Relaxed surfaces of Mn2RhGe3 (Cmmm)

Miller indices refer to the conventional cell with roughly a = 5.2 Å, b = 8.8 Å, c = 4.2 Å. A slab's termination, or an adsorbate's site, needn't be the most stable one. Unless it was free, the lattice is the bulk crystal's, which may come from another functional.

A (001) slab (12 Ge, 8 Mn and 4 Rh atoms, net moment 2 μB), relaxed in RPBE with the first 12 atoms held:
24
Lattice="5.1867 0 0 2.5934 4.5586 0 0 0 28.9284" pbc="T T F"
Ge 5.187 1.583 5.879
Ge 2.593 2.976 5.879
Rh 0 0 8.029
Ge 2.593 0 7.972
Mn 1.297 2.279 8.001
Mn 3.89 2.279 8.001
Ge 5.187 1.611 10.088
Ge 2.593 2.947 10.088
Rh 0 0 12.172
Ge 2.593 0 12.172
Mn 1.297 2.279 12.172
Mn 3.89 2.279 12.172
Ge 5.187 1.631 14.254
Ge 2.593 2.927 14.254
Rh 0 0 16.298
Ge 2.593 0 16.333
Mn 1.297 2.279 16.357
Mn 3.89 2.279 16.357
Ge 5.187 1.606 18.428
Ge 2.593 2.953 18.428
Rh 0 0 20.352
Mn 1.297 2.279 20.595
Mn 3.89 2.279 20.595
Ge 2.593 0 20.791

A (001) slab (12 Ge, 8 Mn and 4 Rh atoms, net moment 2 μB), relaxed in RPBE with the first 12 atoms held:
24
Lattice="5.1867 0 0 2.5934 4.5586 0 0 0 28.9284" pbc="T T F"
Ge 2.593 0 5.641
Mn 1.297 2.279 5.835
Mn 3.89 2.279 5.835
Rh 0 0 6.075
Ge 5.187 1.61 8.001
Ge 2.593 2.948 8.001
Rh 0 0 10.088
Ge 2.593 0 10.088
Mn 1.297 2.279 10.088
Mn 3.89 2.279 10.088
Ge 5.187 1.611 12.172
Ge 2.593 2.947 12.172
Ge 2.593 0 14.232
Rh 0 0 14.252
Mn 1.297 2.279 14.254
Mn 3.89 2.279 14.254
Ge 5.187 1.614 16.335
Ge 2.593 2.944 16.335
Rh 0 0 18.393
Mn 1.297 2.279 18.423
Mn 3.89 2.279 18.423
Ge 2.593 0 18.452
Ge 5.187 1.582 20.544
Ge 2.593 2.977 20.544

A (001) slab with O added as an adsorbate (36 Ge, 24 Mn, 1 O and 12 Rh atoms, net moment 5.5 μB), relaxed in RPBE with the first 36 atoms held:
73
Lattice="7.7801 4.5586 0 -7.7801 4.5586 0 0 0 28.9284" pbc="T T F"
Ge 0 1.583 5.879
Ge -2.593 2.976 5.879
Ge 2.593 2.976 5.879
Ge -2.593 6.141 5.879
Ge 2.593 6.141 5.879
Ge 0 7.534 5.879
Rh 0 0 8.029
Mn -3.89 2.279 8.001
Mn -1.297 2.279 8.001
Mn 1.297 2.279 8.001
Mn 3.89 2.279 8.001
Ge -5.187 4.559 7.972
Rh -2.593 4.559 8.029
Ge 0 4.559 7.972
Rh 2.593 4.559 8.029
Ge 5.187 4.559 7.972
Mn -1.297 6.838 8.001
Mn 1.297 6.838 8.001
Ge 0 1.611 10.088
Ge -2.593 2.947 10.088
Ge 2.593 2.947 10.088
Ge -2.593 6.17 10.088
Ge 2.593 6.17 10.088
Ge 0 7.506 10.088
Rh 0 0 12.172
Mn -3.89 2.279 12.172
Mn -1.297 2.279 12.172
Mn 1.297 2.279 12.172
Mn 3.89 2.279 12.172
Ge -5.187 4.559 12.172
Rh -2.593 4.559 12.172
Ge 0 4.559 12.172
Rh 2.593 4.559 12.172
Ge 5.187 4.559 12.172
Mn -1.297 6.838 12.172
Mn 1.297 6.838 12.172
Ge -0.002 1.633 14.253
Ge -2.593 2.92 14.261
Ge 2.59 2.929 14.254
Ge -2.593 6.183 14.251
Ge 2.596 6.192 14.253
Ge 0.003 7.488 14.254
Rh -0.003 0.002 16.287
Ge -5.19 4.559 16.34
Rh -2.593 4.558 16.296
Ge 0.004 4.559 16.34
Rh 2.597 4.561 16.287
Ge 5.187 4.56 16.332
Mn -3.889 2.281 16.355
Mn -1.298 2.281 16.355
Mn 1.29 2.282 16.352
Mn -3.89 6.835 16.352
Mn -1.297 6.835 16.352
Mn 1.303 6.841 16.352
Ge -0.03 1.629 18.427
Ge 2.589 2.93 18.41
Ge -2.593 2.956 18.444
Ge -2.593 6.174 18.421
Ge 2.624 6.188 18.427
Ge 0.005 7.489 18.41
Rh 2.595 4.532 20.299
Rh -2.593 4.576 20.327
Rh -0.002 9.091 20.299
Mn 1.275 2.252 20.559
Mn -3.913 6.788 20.619
Mn -1.274 6.788 20.619
Mn 1.318 6.81 20.559
Mn -3.868 2.268 20.676
Mn -1.319 2.268 20.676
Ge 5.187 4.462 20.709
Ge -5.199 4.525 20.753
Ge 0.012 4.525 20.753
O 5.187 6.074 21.888

A (001) slab with O added as an adsorbate (36 Ge, 24 Mn, 1 O and 12 Rh atoms, net moment 4.7 μB), relaxed in RPBE with the first 36 atoms held:
73
Lattice="7.7801 4.5586 0 -7.7801 4.5586 0 0 0 28.9284" pbc="T T F"
Ge 0 1.583 5.879
Ge -2.593 2.976 5.879
Ge 2.593 2.976 5.879
Ge -2.593 6.141 5.879
Ge 2.593 6.141 5.879
Ge 0 7.534 5.879
Rh 0 0 8.029
Mn -3.89 2.279 8.001
Mn -1.297 2.279 8.001
Mn 1.297 2.279 8.001
Mn 3.89 2.279 8.001
Ge -5.187 4.559 7.972
Rh -2.593 4.559 8.029
Ge 0 4.559 7.972
Rh 2.593 4.559 8.029
Ge 5.187 4.559 7.972
Mn -1.297 6.838 8.001
Mn 1.297 6.838 8.001
Ge 0 1.611 10.088
Ge -2.593 2.947 10.088
Ge 2.593 2.947 10.088
Ge -2.593 6.17 10.088
Ge 2.593 6.17 10.088
Ge 0 7.506 10.088
Rh 0 0 12.172
Mn -3.89 2.279 12.172
Mn -1.297 2.279 12.172
Mn 1.297 2.279 12.172
Mn 3.89 2.279 12.172
Ge -5.187 4.559 12.172
Rh -2.593 4.559 12.172
Ge 0 4.559 12.172
Rh 2.593 4.559 12.172
Ge 5.187 4.559 12.172
Mn -1.297 6.838 12.172
Mn 1.297 6.838 12.172
Ge 0 1.634 14.248
Ge -2.595 2.927 14.251
Ge 2.595 2.927 14.251
Ge -2.592 6.185 14.255
Ge 2.592 6.185 14.255
Ge 0 7.485 14.252
Rh 0 0.003 16.273
Mn -1.299 2.272 16.345
Mn 1.299 2.272 16.345
Ge -5.181 4.554 16.33
Rh -2.582 4.554 16.302
Ge 0 4.552 16.329
Rh 2.582 4.554 16.302
Ge 5.181 4.554 16.33
Mn -3.892 6.835 16.357
Mn -1.297 6.841 16.359
Mn 1.297 6.841 16.359
Mn 3.892 6.835 16.357
Ge 0 1.584 18.425
Ge -2.573 2.908 18.434
Ge 2.573 2.908 18.434
Ge -2.599 6.171 18.423
Ge 2.599 6.171 18.423
Ge 0 7.534 18.423
Rh -2.557 4.555 20.324
Rh 2.557 4.555 20.324
Rh 0 9.091 20.383
Mn -1.26 2.277 20.59
Mn 1.26 2.277 20.59
Mn -3.917 6.818 20.597
Mn 3.917 6.818 20.597
Mn -1.311 6.861 20.587
Mn 1.311 6.861 20.587
Ge -5.109 4.527 20.721
Ge 5.109 4.527 20.721
Ge 0 4.633 20.675
O 0 1.636 21.795

A (001) slab (36 Ge, 24 Mn and 12 Rh atoms, net moment 6.1 μB), relaxed in RPBE with the first 36 atoms held:
72
Lattice="7.7801 4.5586 0 -7.7801 4.5586 0 0 0 28.9284" pbc="T T F"
Ge 0 1.583 5.879
Ge -2.593 2.976 5.879
Ge 2.593 2.976 5.879
Ge -2.593 6.141 5.879
Ge 2.593 6.141 5.879
Ge 0 7.534 5.879
Rh 0 0 8.029
Mn -3.89 2.279 8.001
Mn -1.297 2.279 8.001
Mn 1.297 2.279 8.001
Mn 3.89 2.279 8.001
Ge -5.187 4.559 7.972
Rh -2.593 4.559 8.029
Ge 0 4.559 7.972
Rh 2.593 4.559 8.029
Ge 5.187 4.559 7.972
Mn -1.297 6.838 8.001
Mn 1.297 6.838 8.001
Ge 0 1.611 10.088
Ge -2.593 2.947 10.088
Ge 2.593 2.947 10.088
Ge -2.593 6.17 10.088
Ge 2.593 6.17 10.088
Ge 0 7.506 10.088
Rh 0 0 12.172
Mn -3.89 2.279 12.172
Mn -1.297 2.279 12.172
Mn 1.297 2.279 12.172
Mn 3.89 2.279 12.172
Ge -5.187 4.559 12.172
Rh -2.593 4.559 12.172
Ge 0 4.559 12.172
Rh 2.593 4.559 12.172
Ge 5.187 4.559 12.172
Mn -1.297 6.838 12.172
Mn 1.297 6.838 12.172
Ge 0.001 1.631 14.251
Ge -2.593 2.926 14.252
Ge 2.593 2.925 14.252
Ge -2.593 6.189 14.252
Ge 2.593 6.189 14.251
Ge 0 7.484 14.252
Ge -5.187 4.557 16.331
Rh -2.593 4.556 16.294
Ge 0 4.557 16.331
Rh 2.594 4.556 16.291
Ge 5.187 4.556 16.33
Rh -0.001 9.115 16.291
Mn -1.296 2.278 16.353
Mn 1.296 2.277 16.353
Mn -3.89 6.835 16.353
Mn -1.296 6.835 16.353
Mn 1.297 6.836 16.353
Mn 3.89 6.836 16.353
Ge -0.001 1.603 18.42
Ge 2.594 2.948 18.42
Ge -2.593 2.951 18.419
Ge -2.593 6.16 18.419
Ge 2.595 6.161 18.42
Ge 0 7.506 18.42
Rh -2.593 4.554 20.343
Rh 2.599 4.553 20.342
Rh -0.005 9.112 20.342
Mn -1.296 2.277 20.59
Mn 1.297 2.273 20.588
Mn -3.891 6.829 20.59
Mn -1.296 6.829 20.59
Mn 1.297 6.832 20.588
Mn 3.889 6.835 20.59
Ge -5.192 4.553 20.795
Ge 0.005 4.553 20.795
Ge 5.187 4.553 20.794
